Relaxed structures from a DFT study of these cases:
- a Si vacancy with added H near the interface of SiO2 on the polar faces of 4H-SiC
- a Si vacancy near the interface of SiO2 on the polar faces of 4H-SiC

They can include metastable forms and reference structures, such as a clean host or a free molecule. Learned potentials proposed many of the starting structures, and made any amorphous part.

A periodic cell (C91H9O63Si119, charge -3), relaxed in r2SCAN:
282
Lattice="11.0972 0 0 -0.4268 11.089 0 -0.8096 0.6209 25.9901" pbc="T T T"
C 4.06 4.632 0.494
C 4.932 1.63 0.634
C 3.168 7.622 0.617
C 7.959 1.038 0.724
C 1.884 2.379 0.746
C 0.971 5.297 0.718
C 6.156 6.859 0.688
C 8.273 9.024 0.689
C 2.316 10.557 0.746
C 10.849 0.108 0.75
C 10.013 3.049 0.771
C 7.032 3.886 0.764
C 9.181 6.063 0.803
C 0.181 8.284 0.787
C 5.302 9.812 0.768
Si 3.624 2.894 1.233
Si 2.752 5.849 1.173
Si 6.597 2.171 1.346
Si 5.738 5.125 1.295
Si 4.877 8.082 1.332
Si 1.892 8.814 1.341
Si 7.031 10.317 1.272
Si 1.458 0.659 1.376
Si 0.605 3.575 1.382
Si 8.736 4.314 1.389
Si -0.227 6.581 1.431
Si 7.852 7.317 1.35
Si 9.982 9.495 1.374
Si 4.034 11.038 1.359
Si 9.63 1.362 1.491
C 3.62 2.895 3.146
C 2.75 5.839 3.112
C 1.466 0.665 3.245
C 6.594 2.146 3.221
C 0.617 3.605 3.249
C 5.728 5.106 3.182
C 7.875 7.315 3.22
C 4.877 8.068 3.201
C 1.904 8.802 3.217
C 9.999 9.517 3.242
C 7.034 10.308 3.178
C 4.034 11.032 3.227
C 9.601 1.385 3.316
C 8.735 4.351 3.251
C -0.223 6.567 3.273
Si 5.309 3.38 3.845
Si 2.341 4.121 3.823
Si 4.449 6.338 3.828
Si 6.59 8.566 3.842
Si 6.17 0.425 3.866
Si 3.184 1.175 3.857
Si 0.209 1.892 3.922
Si 8.297 2.628 3.896
Si 10.444 4.84 3.895
Si 7.438 5.59 3.859
Si 1.496 7.068 3.853
Si 9.582 7.801 3.889
Si 3.607 9.302 3.868
Si 0.618 10.023 3.88
Si 8.726 10.748 3.9
C 6.17 0.411 5.742
C 3.182 1.171 5.742
C 5.313 3.372 5.728
C 2.343 4.12 5.719
C 7.442 5.592 5.734
C 4.455 6.339 5.712
C 1.494 7.07 5.733
C 6.591 8.561 5.721
C 3.608 9.299 5.744
C 0.199 1.895 5.784
C 8.296 2.628 5.764
C 10.442 4.847 5.761
C 9.589 7.806 5.755
C 0.621 10.029 5.759
C 8.727 10.753 5.764
Si 1.483 0.667 6.411
Si 9.577 1.391 6.4
Si 6.584 2.129 6.395
Si 3.615 2.888 6.396
Si 0.64 3.627 6.389
Si 8.724 4.36 6.388
Si 5.727 5.104 6.371
Si 2.766 5.84 6.386
Si -0.215 6.578 6.382
Si 7.866 7.327 6.374
Si 4.888 8.063 6.397
Si 1.909 8.798 6.393
Si 10.011 9.53 6.409
Si 7.018 10.27 6.408
Si 4.034 11.02 6.401
C 8.729 4.36 8.249
C 5.723 5.1 8.222
C -0.21 6.582 8.243
C 7.871 7.337 8.218
C 1.479 0.671 8.285
C 9.576 1.392 8.257
C 6.582 2.117 8.262
C 3.615 2.884 8.28
C 0.645 3.629 8.253
C 2.76 5.838 8.26
C 4.895 8.061 8.26
C 1.905 8.799 8.259
C 10.014 9.536 8.277
C 7.024 10.272 8.265
C 4.026 11.019 8.264
Si 7.869 0.897 8.943
Si 1.915 2.402 8.931
Si 10.037 3.11 8.863
Si 6.983 3.857 8.863
Si 4.043 4.614 8.925
Si 1.061 5.35 8.919
Si 9.156 6.124 8.852
Si 6.178 6.818 8.947
Si 3.2 7.57 8.913
Si 0.204 8.304 8.911
Si 8.287 9.04 8.916
Si 2.341 10.52 8.922
Si -0.662 11.267 8.917
Si 4.882 1.636 8.963
Si 5.314 9.791 8.982
C 10.062 3.105 10.714
C 6.991 3.812 10.703
C 9.198 6.126 10.689
C 6.285 6.708 10.716
C 7.912 0.915 10.84
C 1.911 2.414 10.829
C 4.048 4.622 10.821
C 1.07 5.342 10.818
C 3.115 7.555 10.777
C 0.196 8.306 10.793
C 8.296 9.041 10.797
C 5.344 9.953 10.754
C 2.331 10.532 10.801
C -0.658 11.278 10.799
C 4.863 1.677 10.877
Si 8.728 4.367 11.107
H 4.114 7.853 11.137
Si 1.485 0.675 11.411
Si 6.615 2.141 11.444
Si 5.798 5.136 11.387
Si -0.241 6.563 11.398
Si 7.829 7.291 11.389
Si 1.909 8.807 11.428
Si 10 9.54 11.393
Si 6.97 10.246 11.438
Si 9.595 1.433 11.451
Si 3.613 2.924 11.495
Si 0.612 3.631 11.454
Si 2.787 5.858 11.456
Si 4.064 10.97 11.467
C 8.746 4.346 12.832
C 1.484 0.683 13.274
C 5.823 5.088 13.299
C -0.27 6.54 13.303
C 7.902 7.279 13.316
C 1.892 8.803 13.309
C 10.02 9.564 13.262
C 9.598 1.461 13.431
C 6.629 2.17 13.381
C 0.578 3.634 13.415
C 2.797 5.869 13.358
C 7.027 10.278 13.354
C 4.024 10.989 13.411
C 3.589 2.93 13.461
C 4.925 8.075 13.746
Si 7.636 5.454 13.8
Si 9.598 7.817 13.844
Si 8.36 2.882 13.874
Si 5.362 3.412 13.95
Si 10.203 4.802 13.851
Si 1.442 7.078 13.893
Si 0.624 10.041 13.881
Si 8.727 10.783 13.921
Si 6.172 0.418 13.953
Si 3.183 1.149 13.952
Si 0.233 1.882 13.99
Si 2.269 4.212 14.029
Si 4.576 6.353 13.958
Si 6.622 8.523 14.021
Si 3.594 9.205 14.08
C 8.735 4.403 15.153
H 1.287 7.126 15.345
O 9.623 7.976 15.488
O 0.641 10.228 15.537
O 6.061 0.459 15.59
O 2.961 1.049 15.599
O 5.517 3.518 15.612
O 4.695 6.009 15.606
O 8.799 10.562 15.571
O 0.433 1.674 15.672
O 2.018 4.467 15.67
O 7.085 8.592 15.668
O 3.157 9.063 15.735
Si 8.574 9.044 16.128
Si 1.54 0.547 16.204
H 8.725 4.439 16.24
Si 5.165 4.794 16.531
H 10.392 1.715 17.045
Si 6.209 0.792 17.131
Si 2.428 5.109 17.097
Si 3.037 8.255 17.119
O 2.47 6.723 17.156
O 7.436 1.827 17.335
O 3.874 4.468 17.477
O 6.268 5.178 17.665
O 8.857 9.002 17.715
O 4.884 1.513 17.762
O 4.524 8.218 17.77
O 1.25 11.478 17.82
O 10.024 1.558 17.932
O 6.063 10.47 17.899
O 2.044 9.028 18.168
O 1.499 4.565 18.329
Si 8.618 2.172 18.37
O 8.744 3.789 18.552
Si 5.577 9.092 18.596
O 8.957 6.509 18.712
Si 8.413 8.03 18.91
Si 1.474 10.316 18.945
O 6.8 8.104 18.986
Si 4.543 2.224 19.173
O 2.97 2.57 19.346
Si 5.865 5.03 19.253
O 5.448 3.495 19.534
Si 8.691 5.106 19.488
Si 1.869 3.701 19.651
H 4.836 5.967 19.699
O 0.054 10.074 19.683
O 8.184 1.461 19.769
O 4.871 9.533 19.983
O 7.214 5.254 20.134
O 0.502 3.018 20.207
O 2.508 10.661 20.18
O 4.978 1.144 20.293
O 9.031 8.615 20.282
O 9.78 4.906 20.669
Si 4.066 10.744 20.658
Si 10.077 9.716 20.825
O 2.419 4.656 20.883
Si 8.662 1.187 21.275
Si -0.538 3.631 21.297
O 9.243 11.005 21.347
O 9.502 2.503 21.738
O 1.047 6.712 21.754
O -0.246 9.036 22.083
O 7.337 0.953 22.202
Si 1.643 5.257 22.174
O 4.523 10.654 22.219
O 0.395 4.238 22.504
Si 0.185 7.647 22.756
Si 5.615 11.525 23.055
O 9.959 6.801 23.199
O 2.527 5.518 23.506
O 5.208 1.569 23.82
O 1.137 7.922 24.043
O 8.836 4.456 24.086
O 4.098 3.7 24.211
O 9.767 2.03 24.31
O 5.075 5.99 24.297
O 3.93 8.178 24.259
O 6.668 8.251 24.267
O 2.383 10.114 24.324
O 8.707 10.375 24.324
O 6.165 10.659 24.291
O -0.002 11.236 24.322
O 2.618 1.58 24.356
Si 9.588 5.875 24.467
Si 3.674 5.176 24.608
Si 4.07 2.205 24.749
Si 5.316 7.512 24.819
Si 2.438 8.56 24.768
Si 7.312 9.673 24.833
Si 1.497 11.317 24.902
Si 9.632 11.624 24.885
Si 8.799 3.12 25.042
O 7.444 2.143 25.31
O -0.094 5.669 25.273
O 8.537 6.755 25.34
H 0.991 3.013 25.641
H 6.256 4.494 25.661
H -0.648 8.859 25.683
H 4.462 10.445 25.666

A periodic cell (C91H9O63Si119, net moment 1 μB), relaxed in r2SCAN:
282
Lattice="11.0972 0 0 -0.4268 11.089 0 -0.8096 0.6209 25.9901" pbc="T T T"
C 4.057 4.633 0.489
C 4.927 1.634 0.634
C 3.168 7.622 0.614
C 10.847 0.108 0.748
C 7.957 1.038 0.72
C 1.882 2.379 0.744
C 0.968 5.297 0.712
C 6.156 6.86 0.683
C 8.273 9.023 0.686
C 2.314 10.556 0.742
C 10.01 3.048 0.77
C 7.03 3.885 0.76
C 9.18 6.062 0.799
C 0.179 8.285 0.785
C 5.3 9.814 0.765
Si 3.621 2.896 1.22
Si 2.749 5.849 1.154
Si 6.592 2.172 1.332
Si 5.736 5.126 1.276
Si 7.851 7.317 1.335
Si 4.875 8.082 1.315
Si 1.891 8.814 1.325
Si 7.03 10.319 1.252
Si 4.03 11.04 1.345
Si 1.455 0.658 1.363
Si 0.601 3.575 1.369
Si 8.734 4.313 1.375
Si -0.229 6.581 1.419
Si 9.979 9.495 1.361
Si 9.629 1.361 1.48
C 3.615 2.895 3.148
C 2.745 5.838 3.108
C 1.464 0.665 3.245
C 6.591 2.147 3.22
C 0.614 3.604 3.249
C 8.732 4.351 3.248
C 5.725 5.106 3.177
C 7.873 7.314 3.216
C 4.875 8.068 3.197
C 1.899 8.801 3.213
C 9.996 9.517 3.243
C 7.031 10.31 3.173
C 4.031 11.034 3.223
C 9.598 1.384 3.316
C -0.226 6.566 3.273
Si 6.168 0.426 3.845
Si 3.18 1.175 3.842
Si 5.306 3.382 3.828
Si 2.336 4.12 3.808
Si 7.434 5.59 3.838
Si 4.444 6.334 3.801
Si 1.492 7.067 3.835
Si 6.59 8.568 3.814
Si 3.601 9.304 3.842
Si 0.206 1.891 3.909
Si 8.294 2.628 3.878
Si 10.441 4.839 3.879
Si 9.579 7.8 3.872
Si 0.614 10.022 3.864
Si 8.723 10.747 3.884
C 6.167 0.414 5.741
C 3.18 1.168 5.746
C 5.308 3.375 5.731
C 2.338 4.118 5.722
C 7.437 5.592 5.731
C 4.448 6.335 5.701
C 1.488 7.067 5.732
C 6.589 8.564 5.71
C 3.601 9.302 5.732
C 0.196 1.893 5.786
C 8.292 2.628 5.761
C 10.437 4.845 5.76
C 9.582 7.804 5.755
C 0.617 10.026 5.76
C 8.722 10.752 5.766
Si 5.723 5.107 6.344
Si 7.861 7.326 6.345
Si 4.88 8.063 6.328
Si 1.478 0.664 6.394
Si 9.573 1.392 6.382
Si 6.581 2.135 6.372
Si 3.609 2.887 6.378
Si 0.634 3.624 6.375
Si 8.721 4.358 6.366
Si 2.759 5.838 6.365
Si -0.222 6.574 6.362
Si 1.904 8.794 6.371
Si 10.008 9.528 6.389
Si 7.013 10.274 6.38
Si 4.033 11.02 6.374
C 8.72 4.358 8.246
C 5.718 5.113 8.227
C -0.222 6.579 8.241
C 7.857 7.335 8.219
C 4.883 8.06 8.201
C 1.477 0.665 8.286
C 9.569 1.39 8.258
C 6.575 2.128 8.261
C 3.611 2.878 8.282
C 0.638 3.626 8.256
C 2.756 5.837 8.264
C 1.907 8.791 8.26
C 10.011 9.532 8.277
C 7.012 10.276 8.273
C 4.032 11.011 8.271
Si 6.978 3.867 8.84
Si 9.147 6.118 8.824
Si 7.862 0.911 8.917
Si 4.879 1.635 8.937
Si 1.905 2.397 8.92
Si 10.029 3.109 8.851
Si 4.03 4.604 8.91
Si 1.051 5.349 8.903
Si 6.148 6.845 8.85
Si 3.206 7.566 8.879
Si 0.203 8.296 8.893
Si 8.294 9.045 8.895
Si 5.304 9.757 8.886
Si 2.331 10.514 8.906
Si -0.667 11.265 8.904
C 10.034 3.104 10.717
C 6.948 3.891 10.699
C 9.115 6.138 10.679
C 6.039 6.96 10.745
C 7.842 0.901 10.837
C 1.902 2.405 10.828
C 4.032 4.591 10.822
C 1.062 5.368 10.814
C 3.368 7.607 10.782
C 0.231 8.285 10.786
C 8.31 9.049 10.795
C 5.274 9.591 10.789
C 2.324 10.513 10.798
C -0.67 11.276 10.797
C 4.88 1.593 10.873
Si 8.707 4.367 11.11
C 4.903 8.047 11.178
Si 1.474 0.668 11.408
Si 5.724 5.175 11.397
Si 2.808 5.87 11.448
Si -0.274 6.566 11.391
Si 7.819 7.339 11.396
Si 1.961 8.781 11.415
Si 10.033 9.54 11.393
Si 9.571 1.418 11.457
Si 6.584 2.174 11.457
Si 3.601 2.873 11.5
Si 0.605 3.631 11.457
Si 6.99 10.219 11.451
Si 4.032 10.899 11.477
H 4.923 8.042 12.271
C 8.71 4.347 12.836
C 1.486 0.664 13.266
C 5.766 5.218 13.296
C -0.308 6.523 13.291
C 7.9 7.289 13.311
C 1.871 8.76 13.298
C 10.025 9.559 13.259
C 9.58 1.457 13.435
C 6.591 2.207 13.39
C 0.56 3.626 13.414
C 2.773 5.864 13.354
C 7.02 10.266 13.36
C 4.045 10.86 13.411
C 3.586 2.896 13.462
Si 7.619 5.463 13.816
Si 8.338 2.886 13.892
Si 10.177 4.79 13.856
Si 1.388 7.042 13.891
Si 9.608 7.825 13.853
Si 0.626 10.034 13.886
Si 8.744 10.779 13.935
Si 6.16 0.42 13.974
Si 3.183 1.09 13.964
Si 0.233 1.87 13.997
Si 5.32 3.48 13.963
Si 2.252 4.187 14.04
Si 4.473 6.496 14.022
Si 6.716 8.526 14.129
Si 3.532 9.043 14.136
C 8.706 4.416 15.16
H 1.257 7.107 15.342
O 9.631 7.969 15.488
O 0.671 10.2 15.534
O 6.051 0.459 15.589
O 2.978 0.99 15.596
O 5.493 3.682 15.594
O 4.742 6.22 15.631
O 8.813 10.549 15.574
O 0.454 1.654 15.659
O 2.013 4.473 15.661
O 7.123 8.585 15.742
O 3.252 8.961 15.76
Si 1.546 0.526 16.226
H 8.693 4.455 16.247
Si 8.632 9.048 16.191
Si 5.166 4.945 16.553
Si 6.214 0.775 17.149
H 10.41 1.766 17.091
Si 2.384 5.105 17.116
O 2.406 6.723 17.15
Si 3.043 8.216 17.203
O 7.456 1.794 17.317
O 3.871 4.564 17.445
O 4.888 1.507 17.743
O 6.268 5.293 17.677
O 4.523 8.169 17.844
O 8.917 9.002 17.756
O 1.244 11.48 17.828
O 6.048 10.428 17.867
O 10.025 1.549 17.952
O 2.045 9.056 18.157
O 1.476 4.526 18.323
Si 8.613 2.168 18.384
O 8.725 3.791 18.516
Si 5.589 9.077 18.639
O 8.98 6.503 18.704
Si 8.445 8.017 18.95
O 6.832 8.107 18.989
Si 1.474 10.33 18.977
Si 4.567 2.231 19.162
O 2.999 2.589 19.314
Si 5.892 5.057 19.277
O 5.487 3.505 19.454
Si 8.719 5.096 19.481
Si 1.874 3.684 19.666
O 0.058 10.074 19.698
O 8.169 1.462 19.774
H 4.851 5.961 19.756
O 4.892 9.55 20.007
O 7.248 5.256 20.141
O 0.527 2.975 20.223
O 2.528 10.677 20.179
O 5.003 1.156 20.279
O 9.056 8.597 20.317
O 9.823 4.88 20.634
Si 4.081 10.765 20.675
O 2.419 4.665 20.867
Si 10.087 9.719 20.855
Si 8.659 1.188 21.285
Si -0.517 3.611 21.303
O 9.238 11.006 21.344
O 9.503 2.502 21.735
O 1.045 6.718 21.745
O -0.228 9.051 22.106
O 7.338 0.957 22.211
Si 1.646 5.267 22.167
O 4.518 10.679 22.233
O 0.408 4.235 22.501
Si 0.19 7.647 22.761
Si 5.621 11.535 23.072
O 9.96 6.8 23.193
O 2.534 5.532 23.494
O 5.22 1.58 23.837
O 8.83 4.459 24.085
O 1.138 7.908 24.053
O 4.087 3.702 24.206
O 9.767 2.031 24.306
O 5.082 5.986 24.299
O 3.934 8.178 24.256
O 6.674 8.248 24.262
O 2.383 10.111 24.319
O 8.708 10.373 24.321
O 6.163 10.659 24.303
O -0.003 11.235 24.319
O 2.617 1.579 24.353
Si 9.586 5.876 24.459
Si 3.675 5.181 24.594
Si 4.064 2.209 24.743
Si 5.321 7.511 24.806
Si 2.44 8.557 24.758
Si 7.316 9.669 24.824
Si 1.496 11.315 24.89
Si 9.631 11.624 24.874
Si 8.797 3.121 25.033
O 7.446 2.139 25.312
O -0.098 5.659 25.272
O 8.542 6.761 25.34
H 0.99 3.012 25.639
H 6.254 4.493 25.656
H -0.652 8.858 25.68
H 4.458 10.446 25.662

A periodic cell (C91H9O63Si119, net moment 3 μB), relaxed in r2SCAN:
282
Lattice="11.0972 0 0 -0.4268 11.089 0 -0.8096 0.6209 25.9901" pbc="T T T"
C 4.06 4.633 0.494
C 4.929 1.632 0.636
C 3.17 7.623 0.618
C 7.959 1.038 0.723
C 1.884 2.38 0.746
C 0.971 5.298 0.716
C 6.157 6.86 0.689
C 8.275 9.023 0.69
C 2.316 10.557 0.746
C 10.849 0.108 0.75
C 10.012 3.048 0.772
C 7.032 3.887 0.765
C 9.182 6.063 0.803
C 0.182 8.285 0.79
C 5.302 9.813 0.771
Si 3.623 2.896 1.222
Si 2.753 5.85 1.159
Si 6.594 2.172 1.335
Si 5.737 5.127 1.283
Si 7.853 7.318 1.341
Si 4.877 8.082 1.321
Si 1.895 8.815 1.331
Si 7.032 10.318 1.257
Si 4.032 11.039 1.35
Si 1.457 0.658 1.366
Si 0.604 3.576 1.371
Si 8.736 4.314 1.378
Si -0.226 6.582 1.422
Si 9.982 9.496 1.364
Si 9.631 1.362 1.482
C 3.618 2.895 3.149
C 2.75 5.84 3.115
C 1.466 0.666 3.246
C 6.594 2.147 3.222
C 5.728 5.108 3.184
C 7.875 7.316 3.223
C 4.878 8.069 3.205
C 1.904 8.802 3.22
C 10 9.518 3.245
C 7.034 10.308 3.179
C 4.033 11.033 3.229
C 9.601 1.385 3.317
C 0.617 3.606 3.25
C 8.735 4.352 3.251
C -0.222 6.568 3.276
Si 6.17 0.426 3.848
Si 3.182 1.176 3.843
Si 5.308 3.381 3.829
Si 2.339 4.122 3.809
Si 7.438 5.59 3.843
Si 4.448 6.338 3.812
Si 1.496 7.069 3.84
Si 6.591 8.568 3.825
Si 0.209 1.893 3.909
Si 8.297 2.629 3.88
Si 10.444 4.841 3.881
Si 9.583 7.802 3.875
Si 3.607 9.303 3.854
Si 0.618 10.024 3.868
Si 8.727 10.748 3.885
C 6.17 0.413 5.742
C 3.181 1.171 5.745
C 5.311 3.373 5.729
C 2.342 4.122 5.722
C 7.442 5.593 5.734
C 4.454 6.341 5.719
C 1.493 7.071 5.737
C 6.591 8.562 5.725
C 0.199 1.895 5.785
C 8.296 2.629 5.762
C 10.442 4.848 5.762
C 9.588 7.806 5.757
C 3.608 9.299 5.751
C 0.621 10.029 5.762
C 8.727 10.754 5.766
Si 5.729 5.102 6.345
Si 7.87 7.326 6.348
Si 1.48 0.667 6.395
Si 9.578 1.394 6.38
Si 6.585 2.133 6.371
Si 3.611 2.89 6.377
Si 0.639 3.627 6.374
Si 8.726 4.359 6.368
Si 2.761 5.84 6.371
Si -0.216 6.577 6.365
Si 4.887 8.064 6.366
Si 1.905 8.797 6.378
Si 10.011 9.53 6.391
Si 7.019 10.276 6.381
Si 4.033 11.026 6.376
C 8.729 4.359 8.248
C 5.724 5.1 8.222
C -0.212 6.582 8.244
C 7.872 7.335 8.218
C 1.478 0.67 8.287
C 9.576 1.393 8.255
C 6.581 2.122 8.257
C 3.612 2.885 8.279
C 0.643 3.628 8.255
C 2.757 5.839 8.266
C 4.888 8.061 8.279
C 1.904 8.799 8.266
C 10.011 9.536 8.279
C 7.022 10.279 8.269
C 4.028 11.023 8.267
Si 6.989 3.855 8.837
Si 9.162 6.117 8.829
Si 7.875 0.913 8.915
Si 4.879 1.649 8.935
Si 1.909 2.402 8.921
Si 10.037 3.108 8.851
Si 4.034 4.61 8.91
Si 1.053 5.346 8.908
Si 6.178 6.816 8.862
Si 3.18 7.564 8.904
Si 0.199 8.303 8.9
Si 8.295 9.045 8.899
Si 5.312 9.796 8.902
Si 2.331 10.522 8.91
Si -0.664 11.268 8.906
C 10.05 3.1 10.715
C 6.986 3.829 10.692
C 9.174 6.123 10.683
C 6.328 6.672 10.699
C 7.889 0.922 10.833
C 1.904 2.413 10.83
C 4.035 4.611 10.823
C 1.054 5.342 10.821
C 3.126 7.553 10.789
C 0.193 8.301 10.796
C 8.299 9.047 10.802
C 5.356 9.994 10.751
C 2.321 10.527 10.805
C -0.667 11.278 10.8
C 4.872 1.659 10.871
Si 8.729 4.358 11.11
H 4.124 7.849 11.152
Si 1.469 0.681 11.414
Si 5.763 5.071 11.408
Si -0.248 6.566 11.405
Si 7.894 7.316 11.419
Si 1.893 8.808 11.431
Si 10.016 9.548 11.401
Si 9.592 1.432 11.458
Si 6.605 2.151 11.456
Si 3.594 2.907 11.503
Si 0.602 3.626 11.459
Si 2.764 5.842 11.46
Si 7.037 10.272 11.468
Si 4 11.002 11.5
C 8.734 4.348 12.836
C 1.475 0.685 13.274
C 5.812 5.086 13.291
C -0.28 6.54 13.31
C 7.901 7.284 13.322
C 1.883 8.803 13.312
C 10.018 9.566 13.271
C 9.587 1.461 13.439
C 6.619 2.175 13.39
C 0.564 3.633 13.417
C 2.786 5.864 13.365
C 7.025 10.279 13.362
C 4.012 10.987 13.421
C 3.58 2.927 13.469
Si 7.635 5.444 13.82
C 4.925 8.075 13.814
Si 8.355 2.884 13.892
Si 10.195 4.799 13.862
Si 1.427 7.077 13.911
Si 9.61 7.825 13.869
Si 0.615 10.054 13.897
Si 8.741 10.789 13.949
Si 6.166 0.431 13.983
Si 3.157 1.159 13.974
Si 0.226 1.883 14.006
Si 5.346 3.406 13.975
Si 4.542 6.276 13.974
Si 2.245 4.201 14.052
Si 6.699 8.545 14.06
Si 3.523 9.255 14.114
C 8.72 4.408 15.162
H 1.276 7.137 15.36
O 9.602 7.972 15.503
O 0.655 10.226 15.544
O 6.05 0.441 15.6
O 2.954 1.037 15.607
O 5.513 3.574 15.613
O 4.745 6.08 15.603
O 8.786 10.549 15.585
O 0.433 1.673 15.67
O 1.994 4.482 15.671
O 7.073 8.588 15.68
O 3.22 9.012 15.731
Si 1.53 0.551 16.239
H 8.702 4.447 16.249
Si 8.572 9.042 16.178
Si 5.17 4.842 16.561
H 10.393 1.763 17.092
Si 2.396 5.111 17.12
O 2.451 6.728 17.134
Si 6.214 0.771 17.16
Si 3.045 8.244 17.164
O 7.447 1.802 17.321
O 3.861 4.504 17.448
O 6.264 5.227 17.681
O 8.84 8.991 17.746
O 4.883 1.492 17.76
O 4.533 8.196 17.785
O 1.236 11.487 17.838
O 6.067 10.432 17.887
O 10.015 1.542 17.955
O 2.048 9.061 18.145
O 1.482 4.556 18.337
Si 8.606 2.166 18.391
O 8.725 3.787 18.53
Si 5.576 9.078 18.634
O 8.954 6.497 18.711
Si 8.409 8.008 18.954
O 6.795 8.087 19.011
Si 1.462 10.322 18.974
Si 4.545 2.216 19.177
O 2.977 2.58 19.317
Si 5.877 5.033 19.284
O 5.465 3.487 19.486
Si 8.703 5.092 19.494
Si 1.867 3.691 19.669
H 4.836 5.951 19.734
O 0.039 10.052 19.677
O 8.158 1.458 19.778
O 4.848 9.536 19.99
O 0.511 2.99 20.216
O 7.229 5.242 20.15
O 2.498 10.663 20.194
O 4.972 1.141 20.297
O 9.033 8.598 20.311
O 9.804 4.886 20.652
Si 4.055 10.748 20.683
Si 10.075 9.71 20.845
O 2.42 4.655 20.881
Si 8.653 1.182 21.286
Si -0.529 3.614 21.307
O 9.237 11.003 21.339
O 9.496 2.498 21.737
O 1.047 6.711 21.752
O -0.233 9.042 22.093
O 7.332 0.944 22.211
Si 1.643 5.259 22.177
O 4.518 10.652 22.233
O 0.401 4.231 22.506
Si 0.19 7.646 22.76
Si 5.615 11.521 23.07
O 9.96 6.802 23.197
O 2.53 5.523 23.505
O 5.21 1.567 23.83
O 8.831 4.46 24.088
O 1.139 7.916 24.05
O 4.099 3.701 24.212
O 9.766 2.031 24.308
O 5.082 5.988 24.302
O 3.935 8.179 24.26
O 6.676 8.246 24.267
O 2.387 10.115 24.324
O 8.708 10.373 24.323
O 6.161 10.655 24.307
O -0.003 11.233 24.322
O 2.613 1.584 24.358
Si 9.588 5.877 24.463
Si 3.677 5.178 24.6
Si 4.066 2.206 24.744
Si 5.321 7.511 24.811
Si 2.442 8.56 24.76
Si 7.316 9.668 24.828
Si 1.496 11.316 24.894
Si 9.631 11.624 24.876
Si 8.797 3.122 25.034
O 7.444 2.14 25.314
O -0.095 5.663 25.275
O 8.545 6.763 25.345
H 0.991 3.013 25.641
H 6.255 4.497 25.66
H -0.646 8.859 25.685
H 4.459 10.445 25.669
